Relaxed structures from a DFT study of these cases:
- BCl3 adsorbed on amorphous SiO2 with 4.1 OH per nm²
- the reaction O-H* + BCl3 → O-BCl2* + HCl on amorphous SiO2 with 4.1 OH per nm²

They can include metastable forms and reference structures, such as a clean host or a free molecule. Learned potentials proposed many of the starting structures, and made any amorphous part.

A slab (BCl3H12O60Si29), relaxed in r2SCAN+rVV10 with the first 34 atoms held:
105
Lattice="12.0481 0 0 -0.1842 12.0409 0 0 0 27.5" pbc="T T F"
H 6.495 8.504 6
H 1.397 2.37 6.221
H 5.891 4.253 6.189
H 11.44 11.547 6.236
O 0.269 11.59 6.618
O 0.771 2.226 6.933
O 8.161 3.645 7.092
H 10.634 4.226 7.212
Si 6.606 3.958 7.436
Si 6.571 8.685 7.449
Si 0.771 0.764 7.654
O 7.192 10.182 7.744
H 2.94 4.14 7.884
Si 9.444 3.98 8.027
O 5.941 2.668 8.148
O 7.549 7.546 8.092
O 5.076 8.57 8.086
O 2.237 0.405 8.21
O 6.488 5.182 8.481
O 9.145 0.083 8.704
O 11.695 0.874 8.784
O 9.067 5.368 8.81
O 3.884 10.753 8.875
O 9.703 2.679 8.951
Si 7.654 6.183 8.968
Si 7.948 10.878 9
Si 3.326 0.06 9.346
Si 10.2 1.178 9.301
Si 4.285 9.267 9.312
O 8.806 9.659 9.647
O 2.968 8.441 9.835
O 6.863 11.426 10.101
O 5.329 9.28 10.562
O 2.308 11.819 10.685
Si 3.008 4.297 9.329
O 3.004 5.892 9.464
O 4.473 1.165 9.663
Si 5.358 2.521 9.664
O 4.382 3.753 9.986
O 1.807 3.579 10.148
O 7.333 6.411 10.542
Si 2.842 7.022 10.577
O 6.528 2.648 10.802
O 10.339 1.08 10.902
Si 9.201 9.477 11.215
O 1.4 6.789 11.28
O 10.696 9.98 11.477
O 11.744 3.25 11.551
O 4.128 7.033 11.58
O 9.066 3.185 11.736
Si 1.311 3.304 11.67
O 8.999 7.967 11.73
Si 7.106 11.487 11.709
Si 10.465 2.347 11.911
Si 4.951 8.406 11.913
O 7.935 0.877 12.045
Si 7.632 2.456 11.968
Si 7.651 7.095 11.966
Si 2.007 0.281 12.139
O 8.192 10.376 12.097
O 1.968 1.913 12.219
O 0.324 11.795 12.335
O 6.402 8.006 12.48
O 1.699 4.571 12.629
Si 1.163 6.111 12.744
O 5.868 11.324 12.744
Si 11.457 10.555 12.781
O 3.975 9.263 12.866
O 7.918 6.079 13.199
O 11.692 6.136 13.322
O 0.279 9.309 13.316
O 2.737 11.606 13.27
O 10.69 1.814 13.409
O 7.215 2.812 13.507
O 1.953 7.148 13.725
O 10.411 11.191 13.86
Si 3.343 10.267 13.97
Si 1.153 8.428 14.37
Si 5.912 11.339 14.394
Si 10.357 0.644 14.472
Si 8.14 6.552 14.745
O 8.766 0.859 14.791
Si 7.463 1.813 14.769
O 6.208 0.829 14.907
Si 11.257 6.457 14.883
O 9.703 6.868 14.946
O 2.275 9.467 14.893
O 4.54 10.728 14.94
O 7.127 10.414 14.956
H 7.252 8.673 15.097
H 7.976 10.856 15.071
O 7.208 7.72 15.293
O 0.091 7.749 15.387
O 7.681 5.276 15.699
O 11.244 0.733 15.8
H 7.624 3.931 15.758
O 11.584 5.147 15.752
O 7.575 2.891 16.026
H 10.959 4.769 16.382
H 11.011 1.402 16.459
H 7.366 5.518 16.585
B 8.001 2.692 17.478
Cl 9.851 3.076 17.556
Cl 7.676 0.978 17.953
Cl 7.084 3.94 18.461

A slab (BCl3H12O60Si29), relaxed in r2SCAN+rVV10 with the first 34 atoms held:
105
Lattice="12.0481 0 0 -0.1842 12.0409 0 0 0 27.5" pbc="T T F"
H 6.495 8.504 6
H 1.397 2.37 6.221
H 5.891 4.253 6.189
H 11.44 11.547 6.236
O 0.269 11.59 6.618
O 0.771 2.226 6.933
O 8.161 3.645 7.092
H 10.634 4.226 7.212
Si 6.606 3.958 7.436
Si 6.571 8.685 7.449
Si 0.771 0.764 7.654
O 7.192 10.182 7.744
H 2.94 4.14 7.884
Si 9.444 3.98 8.027
O 5.941 2.668 8.148
O 7.549 7.546 8.092
O 5.076 8.57 8.086
O 2.237 0.405 8.21
O 6.488 5.182 8.481
O 9.145 0.083 8.704
O 11.695 0.874 8.784
O 9.067 5.368 8.81
O 3.884 10.753 8.875
O 9.703 2.679 8.951
Si 7.654 6.183 8.968
Si 7.948 10.878 9
Si 3.326 0.06 9.346
Si 10.2 1.178 9.301
Si 4.285 9.267 9.312
O 8.806 9.659 9.647
O 2.968 8.441 9.835
O 6.863 11.426 10.101
O 5.329 9.28 10.562
O 2.308 11.819 10.685
Si 3.01 4.297 9.329
O 3.01 5.892 9.461
O 4.474 1.165 9.663
Si 5.359 2.52 9.664
O 4.382 3.751 9.987
O 1.807 3.583 10.15
O 7.331 6.41 10.542
Si 2.844 7.021 10.575
O 6.528 2.647 10.802
O 10.339 1.08 10.902
Si 9.2 9.475 11.215
O 1.402 6.787 11.274
O 11.742 3.25 11.55
O 10.694 9.978 11.481
O 4.129 7.033 11.58
O 9.065 3.185 11.738
Si 1.309 3.304 11.671
O 8.997 7.964 11.728
Si 7.106 11.487 11.709
Si 10.464 2.347 11.912
Si 4.951 8.407 11.913
O 7.937 0.876 12.044
Si 7.632 2.454 11.968
Si 7.649 7.093 11.966
Si 2.005 0.28 12.138
O 8.19 10.374 12.098
O 1.965 1.912 12.219
O 0.323 11.791 12.336
O 6.402 8.007 12.48
O 1.693 4.571 12.632
Si 1.161 6.113 12.739
O 5.868 11.328 12.745
Si 11.456 10.552 12.784
O 3.976 9.264 12.866
O 7.913 6.078 13.201
O 11.687 6.15 13.308
O 0.277 9.306 13.321
O 2.736 11.606 13.271
O 10.69 1.812 13.408
O 7.214 2.809 13.508
O 1.955 7.147 13.721
O 10.412 11.19 13.864
Si 3.343 10.267 13.97
Si 1.155 8.425 14.37
Si 5.911 11.338 14.396
Si 10.356 0.644 14.473
Si 8.142 6.565 14.741
O 8.765 0.855 14.791
Si 7.463 1.81 14.77
O 6.208 0.827 14.912
Si 11.238 6.476 14.861
O 9.698 6.942 14.911
O 2.276 9.466 14.894
O 4.539 10.73 14.941
O 7.123 10.408 14.957
H 7.98 10.838 15.05
H 7.223 8.661 15.107
O 7.181 7.706 15.296
O 0.097 7.742 15.389
O 11.506 5.133 15.7
O 7.752 5.278 15.708
O 11.241 0.736 15.803
H 7.652 3.921 15.756
O 7.579 2.89 16.026
H 10.935 4.831 16.415
H 11.006 1.41 16.457
H 7.445 5.51 16.601
B 7.995 2.692 17.485
Cl 9.845 3.062 17.578
Cl 7.648 0.983 17.96
Cl 7.078 3.952 18.454

A slab (BCl3H12O60Si29), relaxed in r2SCAN+rVV10 with the first 34 atoms held:
105
Lattice="12.0481 0 0 -0.1842 12.0409 0 0 0 27.5" pbc="T T F"
H 6.495 8.504 6
H 1.397 2.37 6.221
H 5.891 4.253 6.189
H 11.44 11.547 6.236
O 0.269 11.59 6.618
O 0.771 2.226 6.933
O 8.161 3.645 7.092
H 10.634 4.226 7.212
Si 6.606 3.958 7.436
Si 6.571 8.685 7.449
Si 0.771 0.764 7.654
O 7.192 10.182 7.744
H 2.94 4.14 7.884
Si 9.444 3.98 8.027
O 5.941 2.668 8.148
O 7.549 7.546 8.092
O 5.076 8.57 8.086
O 2.237 0.405 8.21
O 6.488 5.182 8.481
O 9.145 0.083 8.704
O 11.695 0.874 8.784
O 9.067 5.368 8.81
O 3.884 10.753 8.875
O 9.703 2.679 8.951
Si 7.654 6.183 8.968
Si 7.948 10.878 9
Si 3.326 0.06 9.346
Si 10.2 1.178 9.301
Si 4.285 9.267 9.312
O 8.806 9.659 9.647
O 2.968 8.441 9.835
O 6.863 11.426 10.101
O 5.329 9.28 10.562
O 2.308 11.819 10.685
Si 3.025 4.3 9.328
O 3.042 5.897 9.443
O 4.472 1.163 9.659
Si 5.369 2.511 9.67
O 4.388 3.743 9.992
O 1.81 3.619 10.16
O 7.321 6.418 10.536
Si 2.858 7.015 10.562
O 6.535 2.613 10.805
O 10.357 1.102 10.902
Si 9.194 9.472 11.216
O 1.409 6.757 11.25
O 11.729 3.293 11.543
O 10.676 10.004 11.506
O 4.133 7.029 11.576
Si 1.297 3.319 11.668
O 9 7.958 11.715
Si 7.107 11.491 11.704
O 9.042 3.184 11.772
Si 10.455 2.374 11.91
Si 4.959 8.402 11.911
O 7.974 0.858 12.038
Si 7.613 2.43 12.008
Si 7.654 7.081 11.967
Si 2.007 0.284 12.14
O 8.171 10.355 12.104
O 1.942 1.917 12.202
O 0.332 11.786 12.376
O 6.403 7.992 12.493
O 1.694 4.571 12.663
Si 1.177 6.126 12.731
O 5.862 11.327 12.723
O 3.966 9.263 12.845
Si 11.414 10.587 12.819
O 7.938 6.05 13.172
O 11.716 6.143 13.337
O 2.763 11.629 13.269
O 10.733 1.846 13.402
O 0.206 9.326 13.383
O 7.13 2.756 13.516
O 1.961 7.199 13.677
O 10.352 11.242 13.882
Si 3.37 10.281 13.954
Cl 4.709 5.135 14.399
Si 1.169 8.46 14.363
Si 5.958 11.273 14.375
Si 10.31 0.724 14.476
H 8.013 10.391 14.459
Si 8.247 6.455 14.731
O 8.761 0.981 14.835
Si 11.205 6.595 14.834
O 9.714 7.177 14.75
O 7.139 10.254 14.845
Si 7.378 1.864 14.879
O 2.28 9.504 14.879
O 4.574 10.679 14.935
O 6.245 0.717 14.955
Cl 3.442 2.494 15.135
H 7.037 8.333 15.137
B 3.52 4.218 15.261
O 7.127 7.398 15.377
O 0.165 7.742 15.421
O 8.357 5.1 15.625
O 11.285 0.965 15.745
O 11.114 5.303 15.824
H 9.263 4.912 15.921
H 11.895 4.765 15.988
H 7.514 3.715 16.066
O 7.249 2.78 16.177
Cl 2.386 5.063 16.311
H 11.198 0.407 16.52

A slab (BCl3H12O60Si29), relaxed in r2SCAN+rVV10 with the first 34 atoms held:
105
Lattice="12.0481 0 0 -0.1842 12.0409 0 0 0 27.5" pbc="T T F"
H 6.495 8.504 6
H 1.397 2.37 6.221
H 5.891 4.253 6.189
H 11.44 11.547 6.236
O 0.269 11.59 6.618
O 0.771 2.226 6.933
O 8.161 3.645 7.092
H 10.634 4.226 7.212
Si 6.606 3.958 7.436
Si 6.571 8.685 7.449
Si 0.771 0.764 7.654
O 7.192 10.182 7.744
H 2.94 4.14 7.884
Si 9.444 3.98 8.027
O 5.941 2.668 8.148
O 7.549 7.546 8.092
O 5.076 8.57 8.086
O 2.237 0.405 8.21
O 6.488 5.182 8.481
O 9.145 0.083 8.704
O 11.695 0.874 8.784
O 9.067 5.368 8.81
O 3.884 10.753 8.875
O 9.703 2.679 8.951
Si 7.654 6.183 8.968
Si 7.948 10.878 9
Si 3.326 0.06 9.346
Si 10.2 1.178 9.301
Si 4.285 9.267 9.312
O 8.806 9.659 9.647
O 2.968 8.441 9.835
O 6.863 11.426 10.101
O 5.329 9.28 10.562
O 2.308 11.819 10.685
Si 3.022 4.3 9.329
O 3.043 5.897 9.442
O 4.473 1.162 9.659
Si 5.368 2.511 9.67
O 4.384 3.741 9.992
O 1.806 3.624 10.163
O 7.32 6.419 10.536
Si 2.859 7.015 10.562
O 6.533 2.615 10.806
O 10.351 1.096 10.902
Si 9.197 9.471 11.214
O 1.41 6.758 11.251
O 10.682 9.996 11.497
O 11.727 3.281 11.552
O 4.134 7.03 11.576
Si 1.295 3.318 11.671
O 8.999 7.958 11.716
Si 7.107 11.489 11.704
O 9.042 3.178 11.778
Si 10.453 2.362 11.919
Si 4.958 8.404 11.911
O 7.965 0.858 12.049
Si 7.609 2.432 12.011
Si 7.653 7.082 11.966
Si 2.009 0.284 12.14
O 8.177 10.358 12.102
O 1.947 1.919 12.203
O 0.333 11.788 12.37
O 6.403 7.994 12.493
O 1.685 4.571 12.667
Si 1.174 6.129 12.731
O 5.862 11.318 12.722
O 3.965 9.262 12.846
Si 11.419 10.584 12.809
O 7.932 6.049 13.172
O 11.71 6.155 13.332
O 2.765 11.63 13.269
O 10.727 1.827 13.409
O 0.217 9.327 13.371
O 7.123 2.767 13.516
O 1.96 7.197 13.68
O 10.348 11.235 13.861
Si 3.371 10.282 13.955
Cl 4.713 5.091 14.376
Si 1.172 8.465 14.361
Si 5.96 11.271 14.373
Si 10.3 0.696 14.483
H 8.019 10.39 14.473
Si 8.242 6.459 14.729
O 9.709 7.176 14.748
Si 11.204 6.607 14.829
O 7.141 10.255 14.849
O 6.246 0.72 14.944
O 8.764 1.012 14.855
Si 7.369 1.874 14.877
O 2.285 9.503 14.88
O 4.576 10.681 14.936
H 7.038 8.34 15.145
Cl 3.392 2.494 15.176
B 3.52 4.217 15.273
O 7.122 7.401 15.374
O 0.163 7.751 15.418
O 8.355 5.104 15.626
O 11.254 0.748 15.787
O 11.138 5.314 15.825
H 9.255 4.931 15.943
H 7.491 3.725 16.064
H 11.967 4.891 16.074
O 7.23 2.79 16.177
Cl 2.429 5.108 16.335
H 11.053 1.377 16.481

A slab (BCl3H12O60Si29), relaxed in r2SCAN+rVV10 with the first 34 atoms held:
105
Lattice="12.0481 0 0 -0.1842 12.0409 0 0 0 27.5" pbc="T T F"
H 6.495 8.504 6
H 1.397 2.37 6.221
H 5.891 4.253 6.189
H 11.44 11.547 6.236
O 0.269 11.59 6.618
O 0.771 2.226 6.933
O 8.161 3.645 7.092
H 10.634 4.226 7.212
Si 6.606 3.958 7.436
Si 6.571 8.685 7.449
Si 0.771 0.764 7.654
O 7.192 10.182 7.744
H 2.94 4.14 7.884
Si 9.444 3.98 8.027
O 5.941 2.668 8.148
O 7.549 7.546 8.092
O 5.076 8.57 8.086
O 2.237 0.405 8.21
O 6.488 5.182 8.481
O 9.145 0.083 8.704
O 11.695 0.874 8.784
O 9.067 5.368 8.81
O 3.884 10.753 8.875
O 9.703 2.679 8.951
Si 7.654 6.183 8.968
Si 7.948 10.878 9
Si 3.326 0.06 9.346
Si 10.2 1.178 9.301
Si 4.285 9.267 9.312
O 8.806 9.659 9.647
O 2.968 8.441 9.835
O 6.863 11.426 10.101
O 5.329 9.28 10.562
O 2.308 11.819 10.685
Si 3.007 4.297 9.331
O 2.999 5.892 9.465
O 4.473 1.166 9.663
Si 5.361 2.52 9.667
O 4.38 3.751 9.986
O 1.804 3.589 10.158
O 7.312 6.423 10.532
Si 2.847 7.022 10.578
O 6.528 2.646 10.808
O 10.338 1.082 10.903
Si 9.204 9.472 11.213
O 1.409 6.792 11.295
O 10.699 9.974 11.486
O 11.733 3.256 11.556
O 4.136 7.03 11.577
Si 1.3 3.305 11.675
O 8.993 7.96 11.715
Si 7.106 11.481 11.707
O 9.056 3.172 11.774
Si 10.461 2.34 11.925
Si 4.956 8.406 11.914
Si 7.615 2.449 11.993
Si 7.645 7.088 11.958
Si 2.014 0.28 12.142
O 7.926 0.87 12.052
O 8.202 10.377 12.099
O 1.958 1.913 12.22
O 0.338 11.777 12.357
O 6.405 8.004 12.493
O 1.688 4.569 12.648
O 5.872 11.286 12.733
Si 1.177 6.118 12.759
Si 11.448 10.554 12.795
O 3.962 9.257 12.853
O 7.919 6.032 13.148
O 0.262 9.297 13.333
O 2.766 11.622 13.268
O 10.725 1.795 13.411
O 11.71 6.145 13.357
O 7.165 2.794 13.524
O 1.967 7.156 13.74
O 10.395 11.194 13.867
Si 3.364 10.277 13.963
Si 1.18 8.451 14.372
Si 5.947 11.266 14.386
Si 10.34 0.651 14.489
Si 8.236 6.436 14.699
O 9.691 7.158 14.729
H 8.034 10.491 14.703
O 8.761 0.909 14.786
Si 7.417 1.797 14.791
Si 11.199 6.615 14.847
O 6.211 0.755 14.893
O 2.285 9.496 14.891
O 7.12 10.273 14.911
O 4.566 10.683 14.944
H 7.033 8.291 15.198
O 7.107 7.341 15.375
O 0.139 7.778 15.425
O 8.374 5.037 15.552
O 11.215 0.743 15.826
H 7.676 3.826 15.84
O 11.124 5.344 15.856
H 9.232 4.919 16.007
O 7.406 2.842 16.087
H 10.885 1.327 16.526
H 11.828 5.13 16.471
B 7.826 2.539 17.56
Cl 9.678 2.931 17.627
Cl 7.528 0.78 17.874
Cl 6.905 3.683 18.607

A slab (BCl3H12O60Si29), relaxed in r2SCAN+rVV10 with the first 34 atoms held:
105
Lattice="12.0481 0 0 -0.1842 12.0409 0 0 0 27.5" pbc="T T F"
H 6.495 8.504 6
H 1.397 2.37 6.221
H 5.891 4.253 6.189
H 11.44 11.547 6.236
O 0.269 11.59 6.618
O 0.771 2.226 6.933
O 8.161 3.645 7.092
H 10.634 4.226 7.212
Si 6.606 3.958 7.436
Si 6.571 8.685 7.449
Si 0.771 0.764 7.654
O 7.192 10.182 7.744
H 2.94 4.14 7.884
Si 9.444 3.98 8.027
O 5.941 2.668 8.148
O 7.549 7.546 8.092
O 5.076 8.57 8.086
O 2.237 0.405 8.21
O 6.488 5.182 8.481
O 9.145 0.083 8.704
O 11.695 0.874 8.784
O 9.067 5.368 8.81
O 3.884 10.753 8.875
O 9.703 2.679 8.951
Si 7.654 6.183 8.968
Si 7.948 10.878 9
Si 3.326 0.06 9.346
Si 10.2 1.178 9.301
Si 4.285 9.267 9.312
O 8.806 9.659 9.647
O 2.968 8.441 9.835
O 6.863 11.426 10.101
O 5.329 9.28 10.562
O 2.308 11.819 10.685
Si 3.009 4.288 9.331
O 2.986 5.883 9.471
O 4.471 1.165 9.66
Si 5.365 2.516 9.67
O 4.383 3.749 9.988
O 1.804 3.566 10.144
O 7.32 6.416 10.537
Si 2.842 7.023 10.573
O 6.529 2.625 10.808
O 10.345 1.085 10.902
Si 9.198 9.47 11.214
O 1.394 6.814 11.28
O 10.687 9.984 11.498
O 11.727 3.261 11.553
O 4.13 7.026 11.573
Si 1.295 3.3 11.662
O 8.997 7.957 11.715
Si 7.106 11.487 11.705
O 9.045 3.173 11.779
Si 10.451 2.347 11.921
Si 4.957 8.399 11.909
O 7.957 0.859 12.045
Si 7.609 2.434 12.008
Si 7.651 7.081 11.966
Si 2.014 0.279 12.144
O 8.183 10.362 12.103
O 1.951 1.913 12.224
O 0.339 11.777 12.37
O 6.402 7.994 12.49
O 1.682 4.582 12.612
Si 1.162 6.125 12.734
O 5.862 11.311 12.723
O 3.961 9.252 12.846
Si 11.433 10.566 12.808
O 7.931 6.048 13.172
O 11.704 6.147 13.347
O 2.77 11.62 13.269
O 10.72 1.807 13.41
O 0.24 9.306 13.356
O 7.129 2.769 13.517
O 1.963 7.154 13.723
O 10.371 11.215 13.87
Si 3.373 10.273 13.957
Cl 4.723 4.863 14.366
Si 1.179 8.45 14.37
Si 5.954 11.276 14.375
Si 10.292 0.675 14.483
H 8.021 10.414 14.5
Si 8.233 6.463 14.729
O 9.701 7.182 14.749
O 8.743 0.961 14.829
Si 11.195 6.613 14.842
O 6.22 0.733 14.936
Si 7.371 1.861 14.87
O 2.289 9.492 14.884
O 7.139 10.269 14.862
O 4.578 10.668 14.937
H 7.031 8.345 15.143
O 7.114 7.407 15.374
O 0.154 7.761 15.425
O 8.35 5.11 15.63
B 3.556 5.17 15.607
O 11.216 0.771 15.807
Cl 2.247 4.013 15.848
O 11.13 5.335 15.854
H 9.249 4.947 15.956
H 7.522 3.712 16.056
H 11.959 4.925 16.122
O 7.284 2.771 16.178
H 10.876 1.253 16.562
Cl 3.665 6.563 16.631

A slab (H12O60Si29), relaxed in r2SCAN+rVV10 with the first 34 atoms held:
101
Lattice="12.0481 0 0 -0.1842 12.0409 0 0 0 27.5" pbc="T T F"
H 6.495 8.504 6
H 1.397 2.37 6.221
H 5.891 4.253 6.189
H 11.44 11.547 6.236
O 0.269 11.59 6.618
O 0.771 2.226 6.933
O 8.161 3.645 7.092
H 10.634 4.226 7.212
Si 6.606 3.958 7.436
Si 6.571 8.685 7.449
Si 0.771 0.764 7.654
O 7.192 10.182 7.744
H 2.94 4.14 7.884
Si 9.444 3.98 8.027
O 5.941 2.668 8.148
O 7.549 7.546 8.092
O 5.076 8.57 8.086
O 2.237 0.405 8.21
O 6.488 5.182 8.481
O 9.145 0.083 8.704
O 11.695 0.874 8.784
O 9.067 5.368 8.81
O 3.884 10.753 8.875
O 9.703 2.679 8.951
Si 7.654 6.183 8.968
Si 7.948 10.878 9
Si 3.326 0.06 9.346
Si 10.2 1.178 9.301
Si 4.285 9.267 9.312
O 8.806 9.659 9.647
O 2.968 8.441 9.835
O 6.863 11.426 10.101
O 5.329 9.28 10.562
O 2.308 11.819 10.685
Si 3.01 4.295 9.33
O 2.998 5.891 9.469
O 4.471 1.167 9.662
Si 5.363 2.52 9.669
O 4.382 3.752 9.985
O 1.807 3.58 10.15
O 7.338 6.409 10.545
Si 2.842 7.023 10.579
O 6.526 2.644 10.81
O 10.359 1.094 10.9
Si 9.194 9.478 11.217
O 1.403 6.792 11.294
O 10.688 9.985 11.486
O 11.739 3.272 11.559
O 4.127 7.034 11.584
O 9.058 3.196 11.745
Si 1.307 3.305 11.67
O 9.002 7.966 11.727
Si 7.111 11.503 11.706
Si 10.457 2.363 11.908
Si 4.958 8.405 11.911
O 7.976 0.878 12.001
Si 7.627 2.449 11.987
Si 7.658 7.088 11.971
Si 2.009 0.281 12.138
O 8.179 10.371 12.101
O 1.958 1.913 12.221
O 0.329 11.786 12.345
O 6.406 8.001 12.478
O 1.708 4.566 12.638
O 5.869 11.376 12.74
Si 1.175 6.106 12.753
Si 11.458 10.55 12.786
O 3.984 9.267 12.863
O 7.931 6.087 13.212
O 11.704 6.116 13.343
O 0.285 9.299 13.31
O 2.747 11.614 13.27
O 10.697 1.819 13.402
O 7.192 2.771 13.514
O 1.96 7.144 13.74
O 10.421 11.177 13.881
Si 3.363 10.278 13.964
Si 10.328 0.645 14.447
Si 1.172 8.44 14.366
Si 5.926 11.362 14.393
O 8.744 0.812 14.737
Si 7.468 1.843 14.845
Si 8.156 6.575 14.759
H 8.017 10.752 14.816
Si 11.245 6.516 14.867
O 9.714 6.991 14.889
O 2.29 9.479 14.89
O 7.129 10.388 14.908
O 4.557 10.73 14.938
O 6.222 0.817 14.969
H 7.186 8.671 15.049
O 7.179 7.725 15.284
O 0.111 7.775 15.402
O 11.235 0.771 15.777
O 11.485 5.19 15.772
O 7.82 5.338 15.784
H 7.759 3.714 15.98
O 7.634 2.756 16.141
H 11.273 1.624 16.215
H 7.168 5.614 16.436
H 11.337 5.267 16.716

A slab (BCl2H11O60Si29), relaxed in r2SCAN+rVV10 with the first 34 atoms held:
103
Lattice="12.0481 0 0 -0.1842 12.0409 0 0 0 27.5" pbc="T T F"
H 6.495 8.504 6
H 1.397 2.37 6.221
H 5.891 4.253 6.189
H 11.44 11.547 6.235
O 0.269 11.591 6.618
O 0.771 2.226 6.933
O 8.161 3.645 7.092
H 10.633 4.226 7.212
Si 6.606 3.958 7.436
Si 6.571 8.685 7.449
Si 0.771 0.764 7.654
O 7.192 10.182 7.743
H 2.94 4.14 7.884
Si 9.444 3.98 8.027
O 5.941 2.668 8.148
O 7.549 7.546 8.092
O 5.076 8.57 8.086
O 2.237 0.405 8.21
O 6.488 5.182 8.481
O 9.145 0.083 8.704
O 11.695 0.874 8.784
O 9.067 5.368 8.81
O 3.884 10.753 8.875
O 9.703 2.679 8.951
Si 7.654 6.183 8.968
Si 7.948 10.878 9
Si 3.326 0.06 9.347
Si 10.2 1.178 9.301
Si 4.285 9.267 9.312
O 8.806 9.659 9.647
O 2.968 8.441 9.835
O 6.863 11.426 10.101
O 5.329 9.28 10.562
O 2.308 11.819 10.685
Si 3.013 4.296 9.33
O 3.006 5.891 9.456
O 4.472 1.165 9.661
Si 5.362 2.517 9.669
O 4.386 3.752 9.986
O 1.812 3.58 10.152
O 7.311 6.425 10.53
Si 2.848 7.019 10.572
O 6.518 2.623 10.826
O 10.328 1.086 10.904
Si 9.205 9.468 11.212
O 1.408 6.782 11.279
O 11.73 3.262 11.535
O 10.691 9.986 11.498
O 4.14 7.023 11.568
Si 1.299 3.305 11.668
O 8.995 7.959 11.711
Si 7.103 11.477 11.703
O 9.037 3.174 11.767
Si 10.451 2.36 11.908
Si 4.957 8.398 11.909
Si 7.606 2.44 12.015
Si 7.65 7.082 11.96
Si 2.008 0.275 12.144
O 7.921 0.858 12.091
O 8.197 10.371 12.101
O 1.947 1.908 12.221
O 0.33 11.78 12.373
O 6.406 8.002 12.492
O 1.69 4.566 12.637
Si 1.171 6.116 12.749
O 5.855 11.26 12.705
O 3.956 9.245 12.848
Si 11.433 10.56 12.814
O 7.93 6.028 13.141
O 11.709 6.147 13.338
O 2.76 11.609 13.27
O 10.712 1.828 13.4
O 0.236 9.309 13.367
O 7.169 2.783 13.553
O 1.967 7.166 13.715
O 10.36 11.214 13.872
Si 3.353 10.257 13.96
Si 1.162 8.432 14.38
H 8.01 10.323 14.447
Si 5.951 11.215 14.352
Si 10.356 0.682 14.478
Si 8.254 6.406 14.707
O 9.699 7.153 14.729
Si 7.412 1.792 14.824
O 6.254 0.689 14.879
O 8.815 0.996 14.895
Si 11.195 6.561 14.854
O 2.276 9.481 14.891
O 7.139 10.225 14.851
O 4.568 10.658 14.935
H 7.018 8.248 15.179
O 7.107 7.305 15.379
O 0.139 7.736 15.423
O 8.485 5.046 15.554
O 11.344 0.757 15.749
H 7.763 4.447 15.783
O 11.246 5.277 15.833
H 10.361 4.927 16.02
H 11.507 1.603 16.17
O 7.236 2.742 16.154
B 7.178 2.47 17.478
Cl 7.384 0.843 18.088
Cl 6.915 3.796 18.582
